Relaxed structures from a DFT study of the etch step (*O)3Si(CF3) + HF(g) → (*O)2SiF(CF3) + *OH (HF breaking the Si-O back bond) on α-cristobalite SiO2(101) with 4.9 single silanols per nm²

They can include metastable forms, forms that only their symmetry keeps from distorting, and reference structures, such as a clean host or a free molecule. Many lattices were held, and may come from another functional. Learned potentials proposed many of the starting structures, and made any amorphous part.

A slab (1 C, 4 F, 16 H, 63 O and 32 Si atoms), relaxed in r2SCAN+rVV10 with the first 40 atoms held:
116
Lattice="12.8567 0 0 -2.0524 12.6918 0 0 0 22.5" pbc="T T F"
H 7.08 2.814 6
H 3.353 5.987 6
H -0.375 9.16 6
H 8.755 12.333 6
H 1.73 0.184 6.474
H 10.859 3.357 6.474
H 7.132 6.53 6.474
H 3.405 9.703 6.474
O 5.86 1.102 7.332
O 2.133 4.275 7.332
O 11.262 7.448 7.332
O 7.535 10.621 7.332
Si 6.589 2.542 7.355
Si 2.862 5.715 7.355
Si -0.866 8.888 7.355
Si 8.264 12.061 7.355
Si 2.254 0.295 7.843
O 9.267 0.518 7.774
Si 11.383 3.467 7.843
O 5.539 3.691 7.774
Si 7.656 6.64 7.843
O 1.812 6.864 7.774
Si 3.929 9.813 7.843
O 10.941 10.037 7.774
O 0 2.816 7.898
O 9.129 5.989 7.898
O 5.402 9.162 7.898
O 1.675 12.335 7.898
Si 5.232 0.017 8.345
O 2.383 1.84 8.29
Si 1.505 3.19 8.345
O 11.512 5.013 8.29
Si 10.634 6.363 8.345
O 7.785 8.186 8.29
Si 6.907 9.536 8.345
O 4.058 11.358 8.29
O 7.806 2.577 8.414
O 4.078 5.75 8.414
O 0.351 8.923 8.414
O 9.481 12.096 8.414
Si 9.112 1.724 8.841
Si 1.647 8.062 8.848
O 10.41 2.681 8.864
Si 5.378 4.892 8.855
O 6.679 5.851 8.865
O 2.953 9.017 8.869
Si 10.777 11.236 8.852
O -0.772 12.188 8.866
O 5.267 0.621 9.845
O 1.551 3.843 9.818
O 10.678 7.022 9.813
O 6.868 10.162 9.842
O 8.957 1.14 10.335
O 1.427 7.441 10.322
O 10.541 10.664 10.341
O 5.207 4.312 10.356
O 0.199 2.109 11.224
O 9.204 5.361 11.192
Si 4.625 0.386 11.306
Si 0.915 3.56 11.269
Si 10.012 6.763 11.253
Si 6.306 9.932 11.337
O 1.795 11.666 11.324
O 5.522 8.516 11.389
O 3.613 1.599 11.636
O -0.147 4.723 11.622
O 9.005 7.968 11.606
Si 9.508 1.4 11.835
Si 1.94 7.625 11.844
O 5.29 11.119 11.781
Si 5.716 4.497 11.885
O -0.279 10.158 11.94
Si -1.744 10.819 11.851
O 3.414 6.981 12.015
O 10.959 0.751 12.077
O 7.195 3.888 12.1
O 9.629 2.968 12.184
O 2.103 9.188 12.201
Si 8.736 4.306 12.334
O 5.822 6.062 12.282
O -1.588 12.376 12.259
O 5.803 0.436 12.429
Si 12.514 1.078 12.36
O 2.086 3.615 12.385
O 11.174 6.741 12.377
Si 4.922 7.393 12.387
O 7.525 9.985 12.39
Si 1.234 10.543 12.358
Si -0.374 5.868 12.749
O 8.444 0.669 12.803
Si 3.39 2.738 12.768
O 4.685 3.704 12.847
O 0.911 6.849 12.82
Si 8.81 9.08 12.771
Si 5.129 12.372 12.79
O 10.106 10.043 12.851
O -0.137 1.763 13.822
O 8.954 4.979 13.801
O 4.91 7.963 13.926
O 1.349 11.118 13.862
H 0.756 1.703 14.192
O 3.013 2.057 14.197
H 9.855 4.932 14.152
O -0.745 5.176 14.175
O 8.447 8.369 14.183
H 8.776 7.476 14.339
H 5.748 8.262 14.305
H -0.329 4.334 14.388
H 3.518 1.292 14.493
H 1.83 10.542 14.479
C 5.035 11.825 14.636
H 3.606 8.649 14.676
F 5.572 10.587 14.832
F 2.825 9.01 15.084
F 3.775 11.781 15.122
F 5.721 12.667 15.434

A slab (1 C, 4 F, 16 H, 63 O and 32 Si atoms), relaxed in r2SCAN+rVV10 with the first 40 atoms held:
116
Lattice="12.8567 0 0 -2.0524 12.6918 0 0 0 22.5" pbc="T T F"
H 7.08 2.814 6
H 3.353 5.987 6
H -0.375 9.16 6
H 8.755 12.333 6
H 1.73 0.184 6.474
H 10.859 3.357 6.474
H 7.132 6.53 6.474
H 3.405 9.703 6.474
O 5.86 1.102 7.332
O 2.133 4.275 7.332
O 11.262 7.448 7.332
O 7.535 10.621 7.332
Si 6.589 2.542 7.355
Si 2.862 5.715 7.355
Si -0.866 8.888 7.355
Si 8.264 12.061 7.355
Si 2.254 0.295 7.843
O 9.267 0.518 7.774
Si 11.383 3.467 7.843
O 5.539 3.691 7.774
Si 7.656 6.64 7.843
O 1.812 6.864 7.774
Si 3.929 9.813 7.843
O 10.941 10.037 7.774
O 0 2.816 7.898
O 9.129 5.989 7.898
O 5.402 9.162 7.898
O 1.675 12.335 7.898
Si 5.232 0.017 8.345
O 2.383 1.84 8.29
Si 1.505 3.19 8.345
O 11.512 5.013 8.29
Si 10.634 6.363 8.345
O 7.785 8.186 8.29
Si 6.907 9.536 8.345
O 4.058 11.358 8.29
O 7.806 2.577 8.414
O 4.078 5.75 8.414
O 0.351 8.923 8.414
O 9.481 12.096 8.414
Si 10.779 11.238 8.849
Si 9.107 1.719 8.852
O 10.408 2.676 8.864
Si 5.378 4.892 8.852
O 6.681 5.847 8.865
Si 1.649 8.064 8.852
O 2.953 9.025 8.873
O -0.771 12.19 8.867
O 1.527 3.846 9.815
O 10.656 7.025 9.816
O 6.936 10.156 9.828
O 5.237 0.626 9.851
O 5.187 4.299 10.342
O 1.447 7.481 10.345
O 10.572 10.659 10.341
O 8.93 1.143 10.353
O 0.086 2.171 11.228
O 9.167 5.399 11.218
O 5.562 8.389 11.249
Si 4.589 0.447 11.316
Si 0.852 3.598 11.254
Si 9.975 6.804 11.258
Si 6.233 9.868 11.251
O 1.873 11.665 11.406
H 4.17 10.592 11.527
O 5.058 10.97 11.493
O 3.492 1.601 11.595
O -0.178 4.798 11.581
O 8.973 8.023 11.592
Si 9.448 1.401 11.863
Si 5.691 4.465 11.874
Si 1.951 7.652 11.874
Si 11.076 10.87 11.865
O -0.303 10.238 12.043
O 10.896 0.751 12.129
O 7.174 3.854 12.068
O 3.421 7.019 12.064
O 9.595 2.977 12.186
O -1.63 12.436 12.232
Si 8.699 4.316 12.335
O 5.8 6.01 12.306
O 2.091 9.221 12.263
Si 12.448 1.121 12.369
O 2.016 3.634 12.377
O 11.142 6.797 12.382
Si 4.963 7.386 12.385
O 7.395 10.013 12.366
Si 1.223 10.578 12.431
O 5.726 0.638 12.459
Si 3.316 2.747 12.743
Si -0.404 5.917 12.735
Si 8.718 9.151 12.736
O 4.649 3.657 12.81
O 0.889 6.891 12.828
O 10.011 10.125 12.829
O 8.398 0.682 12.865
Si 6.951 0.35 13.444
O -0.173 1.793 13.832
O 8.893 4.975 13.81
O 5.055 8.067 13.848
O 1.31 11.144 13.948
O -0.766 5.197 14.149
F 4.797 11.608 14.102
H 0.721 1.714 14.195
O 2.945 2.101 14.184
H 9.789 4.926 14.173
H 5.93 8.279 14.196
O 8.361 8.44 14.153
H -0.343 4.354 14.346
H 8.744 7.576 14.338
H 2.049 10.861 14.493
H 3.644 1.682 14.699
F 6.835 2.764 14.799
C 6.691 1.442 14.996
F 5.415 1.264 15.499
F 7.527 1.097 15.996

A slab (1 C, 4 F, 16 H, 63 O and 32 Si atoms), relaxed in r2SCAN+rVV10 with the first 40 atoms held:
116
Lattice="12.8567 0 0 -2.0524 12.6918 0 0 0 22.5" pbc="T T F"
H 7.08 2.814 6
H 3.353 5.987 6
H -0.375 9.16 6
H 8.755 12.333 6
H 1.73 0.184 6.474
H 10.859 3.357 6.474
H 7.132 6.53 6.474
H 3.405 9.703 6.474
O 5.86 1.102 7.332
O 2.133 4.275 7.332
O 11.262 7.448 7.332
O 7.535 10.621 7.332
Si 6.589 2.542 7.355
Si 2.862 5.715 7.355
Si -0.866 8.888 7.355
Si 8.264 12.061 7.355
Si 2.254 0.295 7.843
O 9.267 0.518 7.774
Si 11.383 3.467 7.843
O 5.539 3.691 7.774
Si 7.656 6.64 7.843
O 1.812 6.864 7.774
Si 3.929 9.813 7.843
O 10.941 10.037 7.774
O 0 2.816 7.898
O 9.129 5.989 7.898
O 5.402 9.162 7.898
O 1.675 12.335 7.898
Si 5.232 0.017 8.345
O 2.383 1.84 8.29
Si 1.505 3.19 8.345
O 11.512 5.013 8.29
Si 10.634 6.363 8.345
O 7.785 8.186 8.29
Si 6.907 9.536 8.345
O 4.058 11.358 8.29
O 7.806 2.577 8.414
O 4.078 5.75 8.414
O 0.351 8.923 8.414
O 9.481 12.096 8.414
Si 9.112 1.725 8.841
Si 1.646 8.061 8.849
O 10.41 2.682 8.864
Si 5.378 4.892 8.855
O 6.678 5.851 8.865
O 2.953 9.016 8.869
Si 10.778 11.237 8.853
O -0.772 12.189 8.866
O 5.269 0.623 9.844
O 1.551 3.842 9.818
O 10.681 7.023 9.812
O 6.867 10.16 9.844
O 8.959 1.142 10.336
O 1.424 7.443 10.322
O 10.545 10.667 10.345
O 5.205 4.31 10.354
O 0.192 2.112 11.225
O 9.196 5.368 11.186
Si 4.62 0.386 11.302
Si 0.913 3.562 11.268
Si 10.011 6.766 11.25
Si 6.302 9.935 11.339
O 1.789 11.667 11.311
O 5.512 8.522 11.393
O 3.609 1.6 11.629
O -0.148 4.727 11.618
O 9.005 7.975 11.597
Si 9.503 1.409 11.837
Si 1.934 7.628 11.845
O 5.293 11.129 11.78
Si 5.711 4.497 11.883
Si -1.748 10.825 11.857
O 3.407 6.983 12.016
O -0.283 10.167 11.958
O 10.953 0.759 12.09
O 7.192 3.891 12.099
O 9.627 2.978 12.181
O 2.097 9.191 12.203
Si 8.731 4.314 12.33
O 5.818 6.063 12.275
O -1.596 12.382 12.267
O 5.793 0.434 12.43
Si 12.508 1.086 12.365
O 2.082 3.614 12.386
O 11.169 6.741 12.377
Si 4.916 7.393 12.387
O 7.519 9.983 12.394
Si 1.236 10.55 12.357
Si -0.378 5.868 12.748
O 8.43 0.687 12.803
Si 3.387 2.736 12.765
O 4.681 3.704 12.845
O 0.904 6.852 12.822
Si 8.807 9.079 12.769
Si 5.124 12.379 12.792
O 10.099 10.047 12.854
O -0.137 1.777 13.824
O 8.948 4.993 13.795
O 4.907 7.951 13.93
O 1.375 11.142 13.854
H 0.757 1.716 14.192
O 3.014 2.047 14.191
H 9.848 4.942 14.151
O -0.747 5.167 14.17
O 8.452 8.353 14.175
H 8.759 7.449 14.307
H 5.749 8.234 14.312
H -0.352 4.308 14.361
H 3.509 1.268 14.47
H 1.855 10.568 14.474
C 5.036 11.829 14.64
H 3.621 8.679 14.673
F 5.47 10.55 14.816
F 2.848 9.06 15.081
F 3.788 11.89 15.161
F 5.813 12.603 15.424

A slab (1 C, 4 F, 16 H, 63 O and 32 Si atoms), relaxed in r2SCAN+rVV10 with the first 40 atoms held:
116
Lattice="12.8567 0 0 -2.0524 12.6918 0 0 0 22.5" pbc="T T F"
H 7.08 2.814 6
H 3.353 5.987 6
H -0.375 9.16 6
H 8.755 12.333 6
H 1.73 0.184 6.474
H 10.859 3.357 6.474
H 7.132 6.53 6.474
H 3.405 9.703 6.474
O 5.86 1.102 7.332
O 2.133 4.275 7.332
O 11.262 7.448 7.332
O 7.535 10.621 7.332
Si 6.589 2.542 7.355
Si 2.862 5.715 7.355
Si -0.866 8.888 7.355
Si 8.264 12.061 7.355
Si 2.254 0.295 7.843
O 9.267 0.518 7.774
Si 11.383 3.467 7.843
O 5.539 3.691 7.774
Si 7.656 6.64 7.843
O 1.812 6.864 7.774
Si 3.929 9.813 7.843
O 10.941 10.037 7.774
O 0 2.816 7.898
O 9.129 5.989 7.898
O 5.402 9.162 7.898
O 1.675 12.335 7.898
Si 5.232 0.017 8.345
O 2.383 1.84 8.29
Si 1.505 3.19 8.345
O 11.512 5.013 8.29
Si 10.634 6.363 8.345
O 7.785 8.186 8.29
Si 6.907 9.536 8.345
O 4.058 11.358 8.29
O 7.806 2.577 8.414
O 4.078 5.75 8.414
O 0.351 8.923 8.414
O 9.481 12.096 8.414
Si 9.108 1.722 8.846
Si 5.37 4.89 8.844
O 10.41 2.676 8.867
O 6.681 5.837 8.871
Si 1.652 8.066 8.855
O 2.955 9.023 8.865
Si 10.777 11.237 8.853
O -0.772 12.189 8.866
O 5.301 0.642 9.833
O 1.537 3.833 9.824
O 10.686 6.982 9.834
O 6.914 10.175 9.83
O 8.923 1.15 10.345
O 5.108 4.285 10.324
O 10.546 10.666 10.344
O 1.48 7.505 10.358
O 1.817 11.627 11.211
Si 4.649 0.347 11.273
O 0.228 2.117 11.295
Si 0.951 3.565 11.301
O 9.297 5.303 11.286
Si 10.081 6.718 11.304
O 5.624 8.424 11.288
Si 6.347 9.868 11.307
O 3.63 1.545 11.628
O -0.087 4.734 11.691
O 9.057 7.913 11.655
O 5.287 11.022 11.736
Si 5.717 4.444 11.806
Si 9.48 1.348 11.852
O 7.185 3.783 11.872
Si 2.014 7.682 11.881
O -0.271 10.176 11.942
Si -1.745 10.824 11.855
O 10.949 0.717 12.017
O 3.489 7.053 12.048
O 9.574 2.896 12.289
Si 8.674 4.24 12.329
O 5.844 5.982 12.25
O 2.124 9.242 12.305
Si 1.238 10.59 12.322
O -1.594 12.377 12.275
O 5.807 0.344 12.414
Si 12.483 1.067 12.379
O 2.176 3.61 12.365
O 11.251 6.72 12.416
Si 5.031 7.379 12.387
O 7.547 9.938 12.38
O 8.446 0.548 12.811
Si 3.424 2.676 12.764
Si -0.269 5.892 12.821
O 0.991 6.899 12.845
Si 8.837 9.053 12.786
Si 5.127 12.257 12.76
O 4.768 3.616 12.862
O 10.123 10.031 12.856
O 8.682 4.937 13.795
O 1.299 11.342 13.768
O 12.559 1.709 13.866
O 5.167 7.981 13.878
O 3.109 1.989 14.198
H 6.048 8.151 14.236
O 8.469 8.372 14.213
H 3.332 1.054 14.296
H 0.572 1.813 14.27
H 5.763 3.513 14.299
O -0.382 5.269 14.305
H 11.896 4.514 14.439
H 8.048 4.556 14.423
H 8.873 7.521 14.418
H 1.959 11.014 14.389
C 4.946 11.612 14.553
F 3.921 10.71 14.686
F 6.473 3.576 14.919
F 6.051 10.986 15.002
F 4.673 12.618 15.414

A slab (1 C, 4 F, 16 H, 63 O and 32 Si atoms), relaxed in r2SCAN+rVV10 with the first 40 atoms held:
116
Lattice="12.8567 0 0 -2.0524 12.6918 0 0 0 22.5" pbc="T T F"
H 7.08 2.814 6
H 3.353 5.987 6
H -0.375 9.16 6
H 8.755 12.333 6
H 1.73 0.184 6.474
H 10.859 3.357 6.474
H 7.132 6.53 6.474
H 3.405 9.703 6.474
O 5.86 1.102 7.332
O 2.133 4.275 7.332
O 11.262 7.448 7.332
O 7.535 10.621 7.332
Si 6.589 2.542 7.355
Si 2.862 5.715 7.355
Si -0.866 8.888 7.355
Si 8.264 12.061 7.355
Si 2.254 0.295 7.843
O 9.267 0.518 7.774
Si 11.383 3.467 7.843
O 5.539 3.691 7.774
Si 7.656 6.64 7.843
O 1.812 6.864 7.774
Si 3.929 9.813 7.843
O 10.941 10.037 7.774
O 0 2.816 7.898
O 9.129 5.989 7.898
O 5.402 9.162 7.898
O 1.675 12.335 7.898
Si 5.232 0.017 8.345
O 2.383 1.84 8.29
Si 1.505 3.19 8.345
O 11.512 5.013 8.29
Si 10.634 6.363 8.345
O 7.785 8.186 8.29
Si 6.907 9.536 8.345
O 4.058 11.358 8.29
O 7.806 2.577 8.414
O 4.078 5.75 8.414
O 0.351 8.923 8.414
O 9.481 12.096 8.414
Si 9.107 1.723 8.844
Si 5.373 4.89 8.85
O 10.409 2.675 8.869
O 6.68 5.842 8.866
Si 1.652 8.066 8.855
O 2.954 9.024 8.864
Si 10.776 11.237 8.853
O -0.772 12.188 8.867
O 5.283 0.642 9.835
O 1.529 3.836 9.821
O 10.692 6.99 9.829
O 6.922 10.168 9.833
O 5.138 4.285 10.327
O 10.535 10.674 10.347
O 8.924 1.148 10.35
O 1.475 7.508 10.358
O 0.144 2.135 11.246
O 9.205 5.368 11.247
O 1.788 11.646 11.226
Si 4.608 0.374 11.271
Si 0.898 3.572 11.279
Si 10.051 6.749 11.287
O 5.556 8.486 11.315
Si 6.338 9.896 11.309
O 3.592 1.569 11.623
O -0.139 4.752 11.642
O 9.054 7.973 11.615
O 5.334 11.119 11.693
Si 9.465 1.406 11.85
Si 5.68 4.46 11.842
Si 1.98 7.689 11.889
Si 11.086 10.847 11.861
O 7.157 3.808 11.958
O -0.299 10.199 11.962
O 10.906 0.745 12.097
O 3.454 7.067 12.083
O 9.571 2.961 12.247
O 5.824 6.019 12.224
Si 8.654 4.3 12.324
O 2.088 9.252 12.311
Si 1.213 10.605 12.334
O -1.628 12.406 12.265
O 5.772 0.372 12.414
Si 12.461 1.1 12.376
O 2.084 3.597 12.375
O 11.201 6.72 12.418
Si 4.999 7.401 12.401
O 7.522 9.952 12.398
Si 5.101 12.309 12.743
Si 3.375 2.708 12.762
O 4.675 3.669 12.834
Si -0.314 5.885 12.798
O 0.933 6.911 12.832
Si 8.823 9.07 12.783
O 8.377 0.687 12.855
O 10.093 10.069 12.87
O -0.243 1.778 13.844
O 8.771 5.015 13.778
O 1.288 11.351 13.782
O 5.154 7.986 13.898
H 0.654 1.842 14.204
O 3.008 1.997 14.177
H 6.043 8.129 14.248
O 8.473 8.343 14.191
H 3.332 1.1 14.32
H 8.169 1.82 14.268
H 12.1 4.316 14.326
O -0.425 5.218 14.263
H 8.845 7.465 14.344
H 1.896 10.975 14.427
H 8.56 4.423 14.513
C 4.956 11.613 14.519
F 3.943 10.707 14.645
F 8.059 2.521 14.883
F 6.077 10.989 14.929
F 4.698 12.6 15.411

A slab (1 C, 4 F, 16 H, 63 O and 32 Si atoms), relaxed in r2SCAN+rVV10 with the first 40 atoms held:
116
Lattice="12.8567 0 0 -2.0524 12.6918 0 0 0 22.5" pbc="T T F"
H 7.08 2.814 6
H 3.353 5.987 6
H -0.375 9.16 6
H 8.755 12.333 6
H 1.73 0.184 6.474
H 10.859 3.357 6.474
H 7.132 6.53 6.474
H 3.405 9.703 6.474
O 5.86 1.102 7.332
O 2.133 4.275 7.332
O 11.262 7.448 7.332
O 7.535 10.621 7.332
Si 6.589 2.542 7.355
Si 2.862 5.715 7.355
Si -0.866 8.888 7.355
Si 8.264 12.061 7.355
Si 2.254 0.295 7.843
O 9.267 0.518 7.774
Si 11.383 3.467 7.843
O 5.539 3.691 7.774
Si 7.656 6.64 7.843
O 1.812 6.864 7.774
Si 3.929 9.813 7.843
O 10.941 10.037 7.774
O 0 2.816 7.898
O 9.129 5.989 7.898
O 5.402 9.162 7.898
O 1.675 12.335 7.898
Si 5.232 0.017 8.345
O 2.383 1.84 8.29
Si 1.505 3.19 8.345
O 11.512 5.013 8.29
Si 10.634 6.363 8.345
O 7.785 8.186 8.29
Si 6.907 9.536 8.345
O 4.058 11.358 8.29
O 7.806 2.577 8.414
O 4.078 5.75 8.414
O 0.351 8.923 8.414
O 9.481 12.096 8.414
Si 9.112 1.724 8.843
Si 1.647 8.061 8.849
O 10.409 2.681 8.864
Si 5.378 4.893 8.855
O 6.679 5.851 8.864
O 2.952 9.018 8.868
Si 10.778 11.236 8.853
O -0.773 12.189 8.866
O 5.254 0.614 9.85
O 1.542 3.844 9.818
O 10.676 7.026 9.812
O 6.886 10.168 9.836
O 8.956 1.145 10.341
O 1.431 7.438 10.321
O 10.545 10.665 10.344
O 5.207 4.321 10.358
O 0.171 2.131 11.233
O 9.181 5.385 11.192
Si 9.998 6.781 11.248
Si 4.601 0.407 11.311
Si 0.895 3.578 11.267
Si 6.29 9.946 11.317
O 5.484 8.542 11.357
O 1.739 11.707 11.355
O 3.616 1.644 11.629
O -0.163 4.749 11.61
O 8.995 7.994 11.589
O 5.291 11.159 11.717
Si 9.49 1.42 11.845
Si 1.928 7.643 11.847
Si 5.706 4.528 11.888
Si 11.09 10.834 11.862
O 3.401 7.003 12.04
O -0.306 10.168 11.988
O 10.938 0.771 12.108
O 7.18 3.914 12.12
O 9.612 2.991 12.178
O 2.086 9.213 12.171
Si 8.723 4.33 12.339
O 5.818 6.097 12.268
O -1.61 12.394 12.255
O 5.778 0.437 12.438
Si 12.496 1.097 12.372
O 2.063 3.637 12.386
O 11.153 6.76 12.379
Si 4.913 7.426 12.382
O 7.484 9.979 12.397
Si 1.214 10.557 12.376
Si -0.391 5.889 12.743
O 8.411 0.704 12.812
Si 3.378 2.777 12.765
O 0.889 6.873 12.816
Si 8.783 9.091 12.767
Si 5.117 12.38 12.761
O 4.664 3.753 12.853
O 10.065 10.072 12.854
O -0.138 1.775 13.834
O 8.955 5.004 13.803
O 4.925 8.017 13.912
O 1.37 11.107 13.89
H 9.861 4.959 14.146
H 0.761 1.719 14.192
O 3.003 2.093 14.193
O -0.765 5.191 14.166
O 8.43 8.358 14.17
H 8.758 7.461 14.309
H 5.772 8.267 14.306
H -0.331 4.359 14.389
H 3.555 1.378 14.527
H 1.752 10.468 14.51
C 5.048 11.737 14.558
H 3.469 8.453 14.684
F 4.097 10.792 14.764
F 6.223 11.174 14.933
F 2.589 8.611 14.999
F 6.845 0.047 15.432

A slab (1 C, 4 F, 16 H, 63 O and 32 Si atoms), relaxed in r2SCAN+rVV10 with the first 40 atoms held:
116
Lattice="12.8567 0 0 -2.0524 12.6918 0 0 0 22.5" pbc="T T F"
H 7.08 2.814 6
H 3.353 5.987 6
H -0.375 9.16 6
H 8.755 12.333 6
H 1.73 0.184 6.474
H 10.859 3.357 6.474
H 7.132 6.53 6.474
H 3.405 9.703 6.474
O 5.86 1.102 7.332
O 2.133 4.275 7.332
O 11.262 7.448 7.332
O 7.535 10.621 7.332
Si 6.589 2.542 7.355
Si 2.862 5.715 7.355
Si -0.866 8.888 7.355
Si 8.264 12.061 7.355
Si 2.254 0.295 7.843
O 9.267 0.518 7.774
Si 11.383 3.467 7.843
O 5.539 3.691 7.774
Si 7.656 6.64 7.843
O 1.812 6.864 7.774
Si 3.929 9.813 7.843
O 10.941 10.037 7.774
O 0 2.816 7.898
O 9.129 5.989 7.898
O 5.402 9.162 7.898
O 1.675 12.335 7.898
Si 5.232 0.017 8.345
O 2.383 1.84 8.29
Si 1.505 3.19 8.345
O 11.512 5.013 8.29
Si 10.634 6.363 8.345
O 7.785 8.186 8.29
Si 6.907 9.536 8.345
O 4.058 11.358 8.29
O 7.806 2.577 8.414
O 4.078 5.75 8.414
O 0.351 8.923 8.414
O 9.481 12.096 8.414
Si 9.107 1.721 8.852
O 10.409 2.673 8.869
Si 5.379 4.893 8.85
O 6.679 5.85 8.861
Si 1.649 8.064 8.856
O 2.952 9.024 8.863
Si 10.778 11.237 8.852
O -0.772 12.19 8.864
O 1.521 3.857 9.81
O 10.651 7.04 9.808
O 6.963 10.15 9.826
O 5.272 0.61 9.857
O 5.199 4.296 10.336
O 10.559 10.669 10.345
O 8.905 1.127 10.354
O 1.452 7.496 10.354
H 5.392 11.958 10.659
O 0.04 2.224 11.223
Si 0.825 3.641 11.244
O 9.095 5.485 11.215
Si 9.944 6.864 11.243
Si 4.567 0.492 11.312
Si 6.234 10.023 11.263
O 5.392 8.65 11.369
O 5.238 11.311 11.36
O 1.725 11.778 11.381
O 3.557 1.734 11.545
O -0.196 4.855 11.547
O 8.968 8.109 11.558
Si 9.411 1.468 11.868
Si 5.661 4.582 11.865
Si 1.91 7.713 11.895
Si 11.045 10.909 11.872
O 9.554 3.057 12.092
O 7.127 3.962 12.148
O 5.782 6.163 12.146
O 3.376 7.096 12.144
O -0.349 10.268 12.083
O 10.854 0.823 12.161
O -1.675 12.484 12.204
Si 8.67 4.39 12.336
O 2.012 9.28 12.272
Si 12.417 1.173 12.368
O 1.975 3.673 12.378
O 11.1 6.834 12.377
Si 4.914 7.503 12.421
O 7.384 10.075 12.396
Si 1.185 10.657 12.419
O 5.693 0.626 12.469
Si 3.319 2.84 12.722
Si -0.44 5.956 12.715
Si 8.701 9.196 12.738
O 4.588 3.837 12.819
O 0.838 6.941 12.834
O 8.346 0.821 12.894
O 9.981 10.183 12.851
Si 6.929 0.311 13.435
O -0.174 1.838 13.83
O 8.939 5.008 13.815
O 5.08 8.011 13.943
O 1.379 11.313 13.891
F 4.915 11.53 13.995
O 2.968 2.138 14.141
H 9.857 4.981 14.127
O -0.814 5.208 14.114
O 8.351 8.44 14.133
H 0.735 1.78 14.161
H 5.965 8.249 14.249
H -0.387 4.364 14.305
H 8.733 7.57 14.294
H 3.654 1.651 14.615
H 1.461 10.733 14.651
F 6.613 2.65 14.848
C 6.572 1.313 15.026
F 5.306 1.033 15.504
F 7.417 1.02 16.032

A slab (1 C, 4 F, 16 H, 63 O and 32 Si atoms), relaxed in r2SCAN+rVV10 with the first 40 atoms held:
116
Lattice="12.8567 0 0 -2.0524 12.6918 0 0 0 22.5" pbc="T T F"
H 7.08 2.814 6
H 3.353 5.987 6
H -0.375 9.16 6
H 8.755 12.333 6
H 1.73 0.184 6.474
H 10.859 3.357 6.474
H 7.132 6.53 6.474
H 3.405 9.703 6.474
O 5.86 1.102 7.332
O 2.133 4.275 7.332
O 11.262 7.448 7.332
O 7.535 10.621 7.332
Si 6.589 2.542 7.355
Si 2.862 5.715 7.355
Si -0.866 8.888 7.355
Si 8.264 12.061 7.355
Si 2.254 0.295 7.843
O 9.267 0.518 7.774
Si 11.383 3.467 7.843
O 5.539 3.691 7.774
Si 7.656 6.64 7.843
O 1.812 6.864 7.774
Si 3.929 9.813 7.843
O 10.941 10.037 7.774
O 0 2.816 7.898
O 9.129 5.989 7.898
O 5.402 9.162 7.898
O 1.675 12.335 7.898
Si 5.232 0.017 8.345
O 2.383 1.84 8.29
Si 1.505 3.19 8.345
O 11.512 5.013 8.29
Si 10.634 6.363 8.345
O 7.785 8.186 8.29
Si 6.907 9.536 8.345
O 4.058 11.358 8.29
O 7.806 2.577 8.414
O 4.078 5.75 8.414
O 0.351 8.923 8.414
O 9.481 12.096 8.414
Si 10.778 11.238 8.848
Si 9.107 1.719 8.851
O 10.408 2.672 8.869
Si 5.378 4.894 8.851
O 6.679 5.85 8.863
Si 1.648 8.065 8.854
O 2.952 9.023 8.864
O -0.771 12.189 8.864
O 1.535 3.858 9.81
O 10.627 7.03 9.815
O 6.983 10.147 9.826
O 5.28 0.607 9.858
O 8.906 1.107 10.346
O 5.186 4.314 10.342
O 10.556 10.666 10.336
O 1.444 7.502 10.353
H 5.43 11.948 10.67
O 0.063 2.21 11.205
Si 0.846 3.628 11.245
Si 4.596 0.465 11.319
O 9.125 5.472 11.277
Si 9.958 6.859 11.276
O 5.386 8.647 11.345
Si 6.263 10.004 11.262
O 5.272 11.299 11.37
O 1.778 11.738 11.384
O 3.579 1.696 11.574
O -0.176 4.835 11.562
O 8.981 8.101 11.609
Si 9.434 1.437 11.856
Si 5.671 4.565 11.869
Si 1.921 7.696 11.89
Si 11.064 10.905 11.853
O -0.334 10.238 12.04
O 10.884 0.793 12.123
O 9.561 3.022 12.084
O 7.133 3.926 12.107
O 3.395 7.079 12.101
O 5.794 6.143 12.196
O -1.627 12.479 12.184
Si 12.442 1.155 12.345
O 2.031 9.259 12.298
O 1.995 3.641 12.38
Si 8.672 4.35 12.359
O 11.147 6.836 12.373
Si 4.93 7.49 12.393
O 7.388 10.026 12.414
Si 1.188 10.633 12.41
O 5.73 0.585 12.471
Si 3.338 2.814 12.737
Si -0.416 5.939 12.729
O 4.604 3.815 12.825
O 0.874 6.913 12.842
Si 8.742 9.202 12.788
O 10.005 10.211 12.849
O 8.391 0.761 12.89
Si 6.971 0.253 13.422
O -0.17 1.819 13.811
O 8.853 4.886 13.871
O 5.224 7.992 13.912
O 1.339 11.307 13.88
F 4.942 11.461 13.981
O -0.78 5.2 14.13
H 0.735 1.768 14.154
O 2.993 2.127 14.165
H 9.747 5.067 14.189
O 8.608 8.531 14.248
H 4.977 8.891 14.153
H -0.412 4.323 14.29
H 7.804 8.036 14.439
H 3.68 1.634 14.631
H 1.026 10.819 14.646
F 6.641 2.584 14.826
C 6.622 1.25 15.017
F 5.366 0.955 15.508
F 7.485 0.978 16.014
